Relaxed point defects in Si30C28BN (P3)

Each is one defect in a periodic cell, named by the atoms that it adds and removes. Nearby atoms may have rearranged, and its site needn't be the most stable one. Unless it was free, the lattice is the bulk crystal's, which may come from another functional.

One interstitial C atom (B3C85N3Si90, charge -1, atomic moments summing to 0.7 μB), loosely relaxed in r2SCAN:
181
Lattice="8.0059 4.6222 0 0 9.2444 0 0 0 25.2156" pbc="T T T"
Si 2.684 4.573 0.003
N 2.466 2.015 1.141
C 2.674 4.625 1.921
N 5.337 6.161 1.907
B 2.667 7.692 1.887
B 7.997 7.703 1.912
C 0.018 9.24 1.899
C 5.344 9.242 1.899
N 8.004 10.787 1.902
B 5.323 12.309 1.885
C 2.666 10.761 2.39
Si 1.793 6.14 2.544
Si 7.1 9.247 2.547
Si 7.123 12.348 2.533
Si 4.428 4.631 2.558
Si 7.127 6.146 2.558
Si 4.464 7.717 2.551
Si 1.783 3.116 2.652
Si 1.755 9.194 2.658
Si 4.495 10.746 2.661
C 7.139 12.336 4.449
C 4.437 4.662 4.468
C 1.761 6.173 4.457
C 7.103 6.159 4.468
C 4.475 7.713 4.464
C 1.759 9.254 4.543
C 7.102 9.29 4.457
C 4.464 10.785 4.546
C 1.766 3.153 4.569
Si 2.655 1.574 5.101
Si 5.344 3.099 5.07
Si 7.997 4.628 5.105
Si 2.658 4.653 5.115
Si 5.338 6.173 5.098
Si 2.668 7.71 5.074
Si 7.996 7.731 5.077
Si 5.343 9.255 5.11
Si 8.004 10.8 5.086
C 2.664 1.554 6.998
C 5.34 3.101 6.973
C 2.674 4.648 7.002
C 7.994 4.631 6.994
C 5.335 6.173 6.99
C 2.674 7.706 6.977
C 7.987 7.715 6.981
C 5.339 9.246 6.996
C 8.003 10.796 6.977
Si 0.881 1.551 7.593
Si 3.556 3.092 7.593
Si 0.885 4.627 7.59
Si 6.221 4.63 7.602
Si 3.559 6.174 7.608
Si 0.889 7.71 7.59
Si 6.222 7.707 7.607
Si 3.553 9.25 7.593
Si 6.222 10.794 7.589
C 0.882 1.544 9.486
C 3.557 3.086 9.485
C 0.884 4.625 9.483
C 6.221 4.625 9.491
C 3.557 6.168 9.494
C 0.887 7.705 9.482
C 6.221 7.704 9.493
C 3.554 9.245 9.486
C 6.223 10.789 9.481
Si 1.775 3.08 10.102
Si 4.443 4.622 10.109
Si 1.775 6.162 10.104
Si 7.111 6.162 10.11
Si 4.443 7.704 10.111
Si 1.774 9.244 10.103
Si 7.111 9.243 10.104
Si 4.443 10.785 10.103
Si 7.112 12.325 10.104
C 1.775 3.075 11.996
C 4.444 4.616 12
C 1.775 6.156 11.997
C 7.112 6.156 12.001
C 4.444 7.698 12.002
C 1.775 9.238 11.996
C 7.112 9.238 11.996
C 4.444 10.778 11.996
C 7.113 12.319 11.996
Si 0.887 1.538 12.612
Si 3.556 3.078 12.611
Si 0.887 4.619 12.61
Si 6.225 4.619 12.613
Si 3.556 6.16 12.613
Si 0.887 7.7 12.61
Si 6.224 7.701 12.613
Si 3.555 9.242 12.612
Si 6.225 10.782 12.61
C 0.891 1.538 14.495
C 3.559 3.078 14.495
C 0.89 4.619 14.494
C 6.228 4.619 14.496
C 3.558 6.16 14.496
C 0.89 7.701 14.493
C 6.228 7.702 14.496
C 3.558 9.243 14.495
C 6.227 10.782 14.493
Si 0.003 3.082 15.122
Si 2.67 4.622 15.121
Si 0.002 6.163 15.119
Si 5.339 6.163 15.121
Si 2.67 7.704 15.12
Si 0.003 9.244 15.12
Si 5.339 9.246 15.12
Si 2.671 10.786 15.122
Si 5.339 12.325 15.12
C 0.006 3.083 17.008
C 2.673 4.624 17.007
C 0.006 6.164 17.004
C 5.343 6.164 17.007
C 2.672 7.706 17.006
C 0.007 9.245 17.005
C 5.343 9.248 17.006
C 2.674 10.787 17.008
C 5.344 12.326 17.006
Si 0.894 1.537 17.628
Si 3.563 3.079 17.627
Si 0.893 4.622 17.631
Si 6.234 4.617 17.624
Si 3.56 6.161 17.626
Si 0.893 7.699 17.63
Si 6.231 7.704 17.627
Si 3.563 9.241 17.628
Si 6.235 10.782 17.63
C 0.892 1.531 19.505
C 3.565 3.076 19.504
C 0.893 4.619 19.509
C 6.236 4.612 19.496
C 3.56 6.157 19.499
C 0.891 7.691 19.51
C 6.23 7.7 19.501
C 3.564 9.235 19.505
C 6.238 10.776 19.509
Si 1.778 3.075 20.129
Si 4.46 4.622 20.122
Si 7.109 6.153 20.126
Si 4.453 7.685 20.134
Si 1.782 9.225 20.132
Si 4.46 10.772 20.13
Si 7.118 12.315 20.149
Si 1.786 6.152 20.152
Si 7.122 9.229 20.151
C 1.778 3.067 22.004
C 4.467 4.626 21.989
C 1.788 6.146 22.044
C 7.097 6.15 21.996
C 4.454 7.673 22.012
C 1.781 9.215 22.01
C 7.123 9.218 22.044
C 4.463 10.767 22.006
C 7.114 12.311 22.042
Si 0.861 1.519 22.588
Si 3.581 3.099 22.575
Si 3.579 9.213 22.611
Si 0.902 4.608 22.678
Si 6.23 4.622 22.668
Si 3.575 6.14 22.675
Si 0.887 7.686 22.673
Si 6.221 7.682 22.674
Si 6.238 10.763 22.672
C 0.846 1.509 24.421
C 3.596 3.114 24.396
C 3.584 9.215 24.471
C 0.906 4.612 24.569
C 6.238 4.627 24.565
C 3.576 6.134 24.569
C 0.876 7.682 24.562
C 6.21 7.686 24.567
C 6.25 10.756 24.561
Si 2.675 1.545 24.799
Si 0.018 3.054 25.19
Si 0.011 6.144 25.199
Si 5.341 6.152 25.199
Si 2.672 7.701 25.179
Si 0.02 9.243 25.198
Si 5.333 9.243 25.209
Si 5.33 12.311 25.164

One interstitial N atom (B3C84N4Si90, charge +1), loosely relaxed in r2SCAN:
181
Lattice="8.0059 4.6222 0 0 9.2444 0 0 0 25.2156" pbc="T T T"
Si 7.992 13.833 0
N 4.814 11.81 1.415
C 0.058 0.047 1.887
B 0.027 3.102 1.876
C 2.734 4.615 1.884
N 0.027 6.166 1.889
N 5.353 6.264 1.9
B 2.672 7.698 1.89
C 5.367 9.204 1.875
N 2.609 10.745 1.886
B 5.619 3.463 2.106
Si 1.826 3.101 2.539
Si 1.813 6.126 2.542
Si 7.122 9.267 2.543
Si 4.334 10.602 2.457
Si 4.437 4.861 2.628
Si 7.144 6.176 2.55
Si 4.475 7.74 2.55
Si 1.772 9.26 2.552
Si 7.385 12.361 2.617
C 4.454 10.827 4.334
C 1.824 3.102 4.431
C 1.778 6.165 4.435
C 7.112 6.17 4.441
C 4.49 7.733 4.438
C 1.795 9.299 4.438
C 7.131 9.301 4.43
C 4.442 4.712 4.487
C 7.197 12.342 4.48
Si 0.017 3.105 5.034
Si 5.361 3.122 5.016
Si 2.684 7.725 5.04
Si 5.359 9.282 5.048
Si 0.032 0.037 5.094
Si 2.688 1.574 5.066
Si 2.671 4.646 5.095
Si 0.029 6.17 5.108
Si 5.358 6.211 5.112
C 2.69 1.559 6.941
C 0.012 3.101 6.929
C 5.349 3.098 6.913
C 2.679 7.719 6.931
C 5.345 9.274 6.931
C 0.015 0.021 6.963
C 2.675 4.638 6.964
C 0.014 6.175 6.971
C 5.35 6.189 6.972
Si 0.903 1.56 7.575
Si 3.572 3.095 7.574
Si 0.897 4.629 7.588
Si 6.236 4.635 7.575
Si 3.564 6.179 7.583
Si 0.904 7.716 7.582
Si 6.24 7.727 7.575
Si 3.568 9.255 7.569
Si 6.234 10.802 7.573
C 0.897 1.548 9.455
C 3.566 3.085 9.455
C 0.892 4.624 9.465
C 6.229 4.624 9.455
C 3.56 6.169 9.461
C 0.896 7.708 9.46
C 6.232 7.714 9.456
C 3.562 9.248 9.453
C 6.229 10.792 9.455
Si 1.783 3.082 10.092
Si 4.449 4.622 10.09
Si 1.781 6.163 10.094
Si 7.119 6.164 10.086
Si 4.45 7.705 10.089
Si 1.782 9.244 10.09
Si 7.118 9.247 10.093
Si 4.45 10.785 10.09
Si 7.119 12.326 10.091
C 1.776 3.071 11.981
C 4.443 4.611 11.98
C 1.775 6.152 11.982
C 7.112 6.153 11.977
C 4.444 7.694 11.979
C 1.776 9.235 11.98
C 7.111 9.235 11.981
C 4.443 10.774 11.979
C 7.112 12.316 11.98
Si 0.886 1.533 12.603
Si 3.555 3.073 12.604
Si 0.886 4.614 12.604
Si 6.223 4.615 12.602
Si 3.555 6.156 12.603
Si 0.886 7.696 12.602
Si 6.223 7.697 12.603
Si 3.555 9.237 12.604
Si 6.223 10.778 12.604
C 0.881 1.528 14.49
C 3.551 3.07 14.49
C 0.882 4.61 14.49
C 6.22 4.61 14.489
C 3.551 6.151 14.489
C 0.882 7.692 14.488
C 6.22 7.691 14.49
C 3.551 9.232 14.491
C 6.219 10.773 14.49
Si 2.662 4.613 15.117
Si 5.33 6.153 15.117
Si 2.661 7.693 15.118
Si 7.999 7.694 15.118
Si 5.331 9.234 15.118
Si 2.661 10.775 15.118
Si 7.999 10.776 15.116
Si 5.33 12.316 15.117
Si 7.999 13.856 15.117
C 2.659 4.61 17.012
C 5.327 6.149 17.013
C 2.658 7.691 17.014
C 7.995 7.69 17.014
C 5.327 9.231 17.014
C 2.657 10.772 17.014
C 7.995 10.773 17.01
C 5.326 12.312 17.013
C 7.994 13.852 17.012
Si 0.875 1.52 17.629
Si 3.545 3.064 17.629
Si 0.877 4.607 17.626
Si 6.214 4.603 17.63
Si 3.546 6.145 17.63
Si 0.876 7.686 17.629
Si 6.214 7.683 17.63
Si 3.546 9.226 17.63
Si 6.216 10.767 17.629
C 0.867 1.51 19.522
C 3.536 3.056 19.523
C 0.873 4.602 19.515
C 6.208 4.595 19.523
C 3.542 6.138 19.523
C 0.871 7.679 19.524
C 6.209 7.673 19.525
C 3.541 9.219 19.522
C 6.213 10.757 19.523
Si 1.746 3.052 20.131
Si 4.429 4.593 20.142
Si 1.762 6.136 20.146
Si 4.427 7.676 20.147
Si 1.761 9.213 20.147
Si 7.101 9.208 20.139
Si 4.431 10.755 20.137
Si 7.096 12.298 20.146
Si 7.093 6.127 20.152
C 1.726 3.043 22.02
C 4.419 4.581 22.046
C 4.423 7.671 22.05
C 1.758 9.205 22.05
C 7.1 9.19 22.037
C 4.43 10.752 22.035
C 1.762 6.132 22.05
C 7.084 6.11 22.067
C 7.091 12.288 22.055
Si 3.495 3.045 22.605
Si 6.223 10.729 22.632
Si 0.865 1.498 22.66
Si 0.872 4.597 22.66
Si 6.19 4.577 22.681
Si 3.545 6.13 22.666
Si 0.865 7.671 22.668
Si 6.198 7.661 22.665
Si 3.54 9.223 22.662
C 3.455 3.045 24.472
C 6.243 10.711 24.526
C 0.857 1.492 24.553
C 0.883 4.613 24.563
C 3.559 6.131 24.566
C 0.858 7.676 24.569
C 6.199 7.653 24.559
C 3.549 9.238 24.565
C 6.168 4.547 24.664
Si 5.222 12.179 25.006
Si 2.667 4.604 25.187
Si 5.313 6.146 25.198
Si 2.658 7.686 25.18
Si 7.995 7.683 25.175
Si 5.331 9.197 25.189
Si 2.619 10.752 25.156
Si 8.003 10.764 25.167

One interstitial N atom (B3C84N4Si90, charge -1), loosely relaxed in r2SCAN:
181
Lattice="8.0059 4.6222 0 0 9.2444 0 0 0 25.2156" pbc="T T T"
C 2.715 4.54 1.849
B 2.78 7.402 1.77
N 2.654 1.608 1.867
B 0.004 3.063 1.891
N 5.441 6.087 1.862
C 0.074 9.212 1.889
C 5.342 9.229 1.869
N 7.995 10.75 1.868
B 5.362 12.293 1.888
Si 1.806 3.122 2.533
Si 4.47 4.633 2.523
Si 1.776 6.007 2.486
Si 7.124 6.121 2.538
Si 4.483 7.685 2.538
Si 7.091 9.249 2.528
Si 4.435 10.729 2.539
Si 7.165 12.327 2.543
Si 1.678 9.559 2.712
N 2.846 8.431 2.856
C 1.81 3.155 4.432
C 4.448 4.677 4.424
C 1.756 6.201 4.365
C 7.08 6.179 4.434
C 7.115 9.316 4.422
C 4.406 10.784 4.44
C 7.144 12.356 4.444
C 4.559 7.686 4.456
C 1.639 9.491 4.592
Si 2.673 7.851 4.742
Si 5.328 3.099 5.014
Si 2.671 4.698 5.04
Si 8.002 7.739 5.012
Si 2.65 1.639 5.133
Si 7.943 4.683 5.133
Si 0.016 6.201 5.056
Si 5.342 6.179 5.094
Si 5.341 9.254 5.053
C 5.331 3.108 6.93
C 2.667 4.666 6.937
C 0.001 6.192 6.944
C 8.002 7.732 6.924
C 2.659 7.753 6.863
C 5.337 9.271 6.945
C 2.671 1.598 6.996
C 7.971 4.652 6.999
C 5.335 6.18 6.973
Si 3.535 6.224 7.533
Si 0.907 7.732 7.54
Si 3.543 9.259 7.539
Si 0.878 1.57 7.572
Si 3.558 3.126 7.574
Si 0.887 4.649 7.552
Si 6.205 4.64 7.591
Si 6.222 7.726 7.558
Si 6.223 10.809 7.554
C 3.549 6.19 9.448
C 3.553 9.264 9.449
C 0.881 1.563 9.465
C 3.556 3.112 9.465
C 0.885 4.64 9.451
C 6.213 4.637 9.476
C 0.887 7.722 9.45
C 6.224 7.722 9.456
C 6.223 10.806 9.452
Si 1.774 3.099 10.08
Si 4.436 4.647 10.086
Si 1.775 6.182 10.073
Si 7.108 6.177 10.083
Si 4.439 7.721 10.073
Si 1.775 9.258 10.074
Si 7.111 9.259 10.074
Si 4.441 10.802 10.072
Si 7.114 12.34 10.078
C 1.774 3.088 11.98
C 4.44 4.633 11.984
C 1.774 6.168 11.976
C 7.111 6.169 11.981
C 4.444 7.711 11.976
C 1.775 9.251 11.977
C 7.112 9.251 11.975
C 4.444 10.792 11.975
C 7.113 12.331 11.979
Si 0.887 1.55 12.595
Si 3.555 3.092 12.595
Si 0.886 4.632 12.595
Si 6.223 4.631 12.596
Si 3.554 6.174 12.596
Si 0.887 7.712 12.594
Si 6.224 7.713 12.594
Si 3.556 9.254 12.593
Si 6.224 10.794 12.594
C 0.891 1.547 14.487
C 3.559 3.087 14.487
C 0.891 4.628 14.486
C 6.228 4.628 14.487
C 3.558 6.17 14.487
C 0.891 7.709 14.486
C 6.228 7.71 14.486
C 3.559 9.25 14.486
C 6.228 10.791 14.486
Si 0.003 0.008 15.114
Si 2.672 1.549 15.115
Si 0.002 3.09 15.114
Si 5.34 3.089 15.115
Si 2.671 4.631 15.115
Si 0.003 6.171 15.114
Si 5.34 6.171 15.114
Si 2.671 7.712 15.116
Si 5.34 9.252 15.115
C 0.008 0.005 17.008
C 2.676 1.546 17.009
C 0.007 3.086 17.009
C 5.345 3.086 17.009
C 2.676 4.628 17.009
C 0.007 6.168 17.008
C 5.345 6.168 17.008
C 2.676 7.709 17.01
C 5.344 9.25 17.009
Si 0.896 1.541 17.634
Si 3.564 3.081 17.633
Si 0.896 4.622 17.633
Si 6.234 4.623 17.632
Si 3.566 6.163 17.633
Si 0.896 7.704 17.633
Si 6.232 7.704 17.633
Si 3.564 9.245 17.634
Si 6.234 10.785 17.632
C 0.899 1.532 19.519
C 3.565 3.071 19.517
C 0.898 4.615 19.518
C 6.238 4.615 19.516
C 3.569 6.153 19.518
C 0.897 7.694 19.517
C 6.233 7.695 19.519
C 3.566 9.237 19.519
C 6.237 10.774 19.516
Si 1.785 3.069 20.154
Si 4.46 4.604 20.15
Si 1.789 6.151 20.153
Si 7.126 6.152 20.155
Si 4.453 7.692 20.155
Si 1.787 9.23 20.153
Si 7.124 9.228 20.155
Si 4.459 10.773 20.152
Si 7.121 12.313 20.15
C 1.786 3.06 22.045
C 4.465 4.588 22.035
C 1.794 6.141 22.04
C 7.129 6.144 22.046
C 4.45 7.683 22.046
C 1.786 9.218 22.042
C 7.126 9.215 22.045
C 4.462 10.764 22.038
C 7.12 12.302 22.035
Si 0.906 1.517 22.675
Si 3.567 3.056 22.67
Si 0.902 4.611 22.676
Si 6.244 4.606 22.678
Si 3.582 6.126 22.664
Si 0.889 7.679 22.666
Si 6.227 7.68 22.68
Si 3.567 9.237 22.675
Si 6.244 10.759 22.673
C 3.563 3.051 24.547
C 3.6 6.106 24.533
C 0.886 7.677 24.539
C 0.916 1.514 24.559
C 0.907 4.616 24.561
C 6.261 4.612 24.561
C 6.218 7.677 24.563
C 3.57 9.253 24.559
C 6.254 10.749 24.553
Si 2.699 7.67 25.132
Si 0.008 3.065 25.187
Si 2.693 4.594 25.189
Si 0.013 6.145 25.184
Si 5.362 6.135 25.201
Si 0.036 9.222 25.205
Si 5.348 9.226 25.209
Si 2.677 10.781 25.184
Si 5.359 12.305 25.186

One interstitial N atom (B3C84N4Si90, charge -3), relaxed in r2SCAN:
181
Lattice="8.0059 4.6222 0 0 9.2444 0 0 0 25.2156" pbc="T T T"
C 0.006 0.003 1.87
N 2.668 1.553 1.864
B 5.333 3.089 1.86
C 2.679 4.626 1.866
N 5.334 6.173 1.858
B 2.667 7.705 1.867
B 8.002 7.71 1.856
C 5.349 9.248 1.862
N 8.002 10.793 1.857
Si 1.788 3.11 2.536
Si 4.438 4.642 2.545
Si 1.774 6.141 2.535
Si 7.116 6.155 2.533
Si 4.471 7.728 2.536
Si 1.769 9.264 2.546
Si 4.459 10.768 2.535
Si 7.129 12.34 2.536
Si 7.106 9.261 2.551
C 1.801 3.095 4.396
C 4.444 4.661 4.426
C 1.751 6.144 4.396
C 7.092 6.169 4.393
C 4.493 7.706 4.396
C 1.776 9.286 4.411
C 7.113 9.283 4.423
C 4.446 10.775 4.396
C 7.144 12.312 4.397
Si 7.98 4.628 5.042
Si 2.685 7.685 5.008
Si 5.344 12.328 5.043
Si 2.685 1.573 5.057
Si 0.002 3.085 5.056
Si 2.664 4.631 5.077
Si 0.004 6.171 5.103
Si 5.343 6.176 5.09
Si 5.337 9.25 5.089
C 2.74 1.663 6.847
C 7.867 4.624 6.83
C 2.74 7.585 6.803
C 0.013 3.065 6.937
C 5.34 3.084 6.935
C 2.668 4.628 6.954
C 0.008 6.176 6.966
C 5.339 6.168 6.962
C 5.319 9.247 6.957
Si 6.218 4.618 7.548
Si 3.558 6.16 7.546
Si 0.956 1.425 7.609
Si 3.568 3.094 7.55
Si 0.881 4.616 7.569
Si 6.234 7.709 7.568
Si 0.951 7.807 7.602
Si 3.432 9.243 7.605
Si 6.227 10.778 7.569
N 1.782 9.233 8.195
C 3.559 3.08 9.471
C 0.892 4.616 9.471
C 6.23 4.617 9.47
C 3.551 6.169 9.469
C 6.227 7.697 9.471
C 6.222 10.787 9.47
C 0.824 1.653 9.585
C 0.823 7.589 9.582
C 3.692 9.244 9.587
Si 1.779 9.239 9.936
Si 1.763 3.091 10.104
Si 4.446 4.62 10.073
Si 1.761 6.141 10.104
Si 7.111 6.177 10.103
Si 4.468 7.706 10.103
Si 7.114 9.24 10.078
Si 4.468 10.776 10.105
Si 7.108 12.299 10.104
C 1.787 3.082 12.022
C 4.444 4.615 11.999
C 1.787 6.141 12.024
C 7.099 6.151 12.021
C 4.451 7.68 12.022
C 1.776 9.233 11.991
C 7.114 9.236 12.004
C 4.447 10.791 12.024
C 7.098 12.321 12.024
Si 0.896 1.521 12.578
Si 3.56 3.083 12.608
Si 0.893 4.616 12.61
Si 6.218 4.617 12.609
Si 3.559 6.153 12.61
Si 0.895 7.71 12.58
Si 6.223 7.695 12.608
Si 3.541 9.239 12.579
Si 6.221 10.785 12.609
C 0.887 1.54 14.509
C 3.559 3.083 14.519
C 0.886 4.62 14.521
C 6.223 4.621 14.519
C 3.559 6.159 14.521
C 0.887 7.699 14.51
C 6.227 7.704 14.519
C 3.56 9.242 14.51
C 6.227 10.781 14.52
Si 0.003 0.001 15.117
Si 2.668 1.541 15.116
Si 0.001 3.08 15.124
Si 5.338 3.083 15.127
Si 2.668 4.624 15.127
Si 0.001 6.166 15.125
Si 5.339 6.165 15.127
Si 2.667 7.707 15.118
Si 5.335 9.246 15.124
C 0.002 0.005 17.03
C 2.671 1.546 17.029
C 0.002 3.086 17.035
C 5.34 3.086 17.035
C 2.669 4.628 17.034
C 0.002 6.168 17.034
C 5.339 6.169 17.034
C 2.67 7.709 17.031
C 5.338 9.25 17.034
Si 0.891 1.541 17.639
Si 3.558 3.082 17.639
Si 0.889 4.624 17.643
Si 6.228 4.624 17.64
Si 3.559 6.165 17.64
Si 0.89 7.705 17.64
Si 6.227 7.706 17.641
Si 3.558 9.246 17.639
Si 6.228 10.786 17.641
C 0.891 1.538 19.534
C 3.556 3.079 19.533
C 0.889 4.622 19.536
C 6.228 4.623 19.534
C 3.559 6.161 19.534
C 0.888 7.702 19.534
C 6.226 7.702 19.535
C 3.558 9.245 19.534
C 6.228 10.783 19.535
Si 1.776 3.077 20.161
Si 4.447 4.615 20.16
Si 1.78 6.16 20.162
Si 7.118 6.16 20.161
Si 4.444 7.7 20.161
Si 1.778 9.237 20.162
Si 7.115 9.237 20.163
Si 4.449 10.782 20.162
Si 7.113 12.322 20.162
C 1.771 3.075 22.052
C 4.446 4.608 22.051
C 1.781 6.159 22.052
C 7.119 6.158 22.051
C 4.44 7.698 22.051
C 1.777 9.23 22.053
C 7.115 9.23 22.053
C 4.45 10.78 22.052
C 7.109 12.319 22.052
Si 0.896 1.53 22.683
Si 3.548 3.073 22.68
Si 0.89 4.627 22.682
Si 6.228 4.627 22.681
Si 3.565 6.153 22.681
Si 0.88 7.696 22.683
Si 6.217 7.695 22.681
Si 3.558 9.249 22.683
Si 6.233 10.775 22.681
C 0.905 1.526 24.558
C 3.537 3.074 24.555
C 0.894 4.64 24.556
C 6.231 4.639 24.556
C 3.572 6.148 24.556
C 0.869 7.696 24.559
C 6.206 7.697 24.555
C 3.562 9.261 24.559
C 6.241 10.771 24.556
Si 0.001 0.002 25.213
Si 2.67 1.543 25.202
Si -0.001 3.084 25.177
Si 5.335 3.085 25.179
Si 2.672 4.624 25.209
Si -0.001 6.162 25.199
Si 5.337 6.163 25.196
Si 2.668 7.705 25.184
Si 5.34 9.247 25.209

One interstitial N atom (B3C84N4Si90, charge +2, atomic moments summing to 0.7 μB), loosely relaxed in r2SCAN:
181
Lattice="8.0059 4.6222 0 0 9.2444 0 0 0 25.2156" pbc="T T T"
N 4.952 11.79 1.441
C 0.054 0.048 1.88
N 2.634 1.523 1.882
B 0.019 3.103 1.872
C 2.71 4.619 1.879
N 5.346 6.24 1.899
B 2.668 7.701 1.885
C 5.363 9.203 1.867
N 8.005 10.807 1.895
B 5.609 3.489 2.135
Si 1.795 6.137 2.548
Si 4.328 10.575 2.491
Si 1.808 3.107 2.551
Si 4.384 4.893 2.638
Si 7.141 6.18 2.557
Si 4.469 7.735 2.554
Si 1.783 9.269 2.553
Si 7.116 9.265 2.551
Si 7.416 12.376 2.648
C 4.452 10.821 4.345
C 1.82 3.099 4.434
C 1.773 6.163 4.435
C 7.11 6.168 4.441
C 4.489 7.728 4.437
C 1.793 9.3 4.436
C 7.126 9.297 4.432
C 4.443 4.701 4.477
C 7.19 12.338 4.481
Si 0.013 3.103 5.045
Si 5.357 3.114 5.036
Si 2.682 7.724 5.049
Si 0.03 0.042 5.105
Si 2.681 1.572 5.08
Si 2.662 4.641 5.103
Si 0.026 6.16 5.12
Si 5.36 6.209 5.119
Si 5.359 9.273 5.063
C 2.688 1.556 6.945
C 0.01 3.097 6.931
C 5.346 3.095 6.916
C 2.677 7.717 6.931
C 5.342 9.269 6.935
C 0.014 0.016 6.963
C 2.675 4.636 6.963
C 0.012 6.173 6.973
C 5.347 6.183 6.971
Si 0.901 1.557 7.583
Si 3.569 3.092 7.583
Si 0.896 4.626 7.595
Si 6.235 4.632 7.584
Si 3.562 6.177 7.59
Si 0.903 7.713 7.59
Si 6.238 7.722 7.583
Si 3.565 9.252 7.579
Si 6.232 10.797 7.583
C 0.896 1.545 9.457
C 3.564 3.082 9.457
C 0.892 4.622 9.465
C 6.228 4.621 9.457
C 3.559 6.166 9.461
C 0.895 7.705 9.461
C 6.231 7.71 9.457
C 3.561 9.245 9.454
C 6.227 10.79 9.457
Si 1.782 3.079 10.098
Si 4.448 4.62 10.096
Si 1.78 6.16 10.099
Si 7.118 6.162 10.091
Si 4.449 7.702 10.095
Si 1.781 9.242 10.095
Si 7.117 9.244 10.097
Si 4.449 10.782 10.095
Si 7.118 12.324 10.096
C 1.776 3.07 11.982
C 4.443 4.61 11.981
C 1.775 6.151 11.983
C 7.112 6.151 11.978
C 4.443 7.693 11.98
C 1.775 9.233 11.98
C 7.111 9.234 11.982
C 4.443 10.773 11.98
C 7.112 12.314 11.981
Si 0.886 1.532 12.604
Si 3.555 3.072 12.606
Si 0.885 4.613 12.605
Si 6.222 4.614 12.604
Si 3.555 6.155 12.605
Si 0.886 7.695 12.605
Si 6.223 7.695 12.604
Si 3.554 9.236 12.606
Si 6.222 10.777 12.606
C 0.882 1.529 14.49
C 3.551 3.07 14.491
C 0.882 4.61 14.49
C 6.22 4.61 14.49
C 3.551 6.151 14.49
C 0.882 7.692 14.489
C 6.22 7.692 14.49
C 3.551 9.233 14.491
C 6.219 10.773 14.49
Si 2.662 4.613 15.115
Si 5.33 6.154 15.115
Si 2.661 7.694 15.116
Si 7.999 7.694 15.116
Si 5.331 9.234 15.116
Si 2.661 10.776 15.116
Si 7.999 10.776 15.114
Si 5.33 12.316 15.116
Si 7.999 13.857 15.115
C 2.659 4.611 17.011
C 5.327 6.15 17.011
C 2.659 7.692 17.013
C 7.996 7.692 17.013
C 5.328 9.232 17.014
C 2.658 10.774 17.013
C 7.996 10.774 17.01
C 5.327 12.314 17.013
C 7.995 13.854 17.012
Si 0.876 1.523 17.624
Si 3.545 3.066 17.624
Si 0.878 4.608 17.621
Si 6.214 4.605 17.624
Si 3.547 6.147 17.624
Si 0.877 7.688 17.624
Si 6.215 7.685 17.625
Si 3.546 9.228 17.625
Si 6.216 10.769 17.624
C 0.869 1.513 19.523
C 3.538 3.058 19.522
C 0.874 4.602 19.517
C 6.209 4.597 19.523
C 3.543 6.14 19.522
C 0.873 7.681 19.523
C 6.21 7.675 19.524
C 3.542 9.221 19.521
C 6.213 10.759 19.523
Si 1.751 3.054 20.127
Si 4.43 4.595 20.133
Si 1.763 6.138 20.138
Si 7.096 6.13 20.141
Si 4.428 7.677 20.138
Si 1.762 9.215 20.138
Si 7.102 9.209 20.13
Si 4.431 10.758 20.129
Si 7.098 12.299 20.135
C 1.734 3.046 22.03
C 4.421 4.582 22.048
C 1.763 6.133 22.047
C 4.424 7.672 22.046
C 1.759 9.207 22.046
C 7.102 9.191 22.036
C 4.43 10.755 22.037
C 7.088 6.115 22.063
C 7.092 12.288 22.051
Si 0.869 1.5 22.649
Si 3.503 3.047 22.605
Si 0.872 4.601 22.65
Si 3.54 9.222 22.649
Si 6.222 10.728 22.614
Si 6.197 4.582 22.656
Si 3.544 6.133 22.653
Si 0.868 7.672 22.654
Si 6.199 7.662 22.652
C 3.469 3.047 24.506
C 6.239 10.708 24.524
C 0.861 1.496 24.552
C 0.879 4.614 24.561
C 3.556 6.131 24.561
C 0.858 7.677 24.564
C 6.2 7.65 24.555
C 3.548 9.236 24.56
C 6.177 4.554 24.652
Si 5.249 12.199 24.96
Si 2.621 10.747 25.143
Si 2.657 4.614 25.179
Si 5.311 6.145 25.178
Si 2.655 7.686 25.17
Si 7.993 7.683 25.168
Si 5.327 9.187 25.174
Si 8.003 10.767 25.155
Si 7.999 13.836 25.2
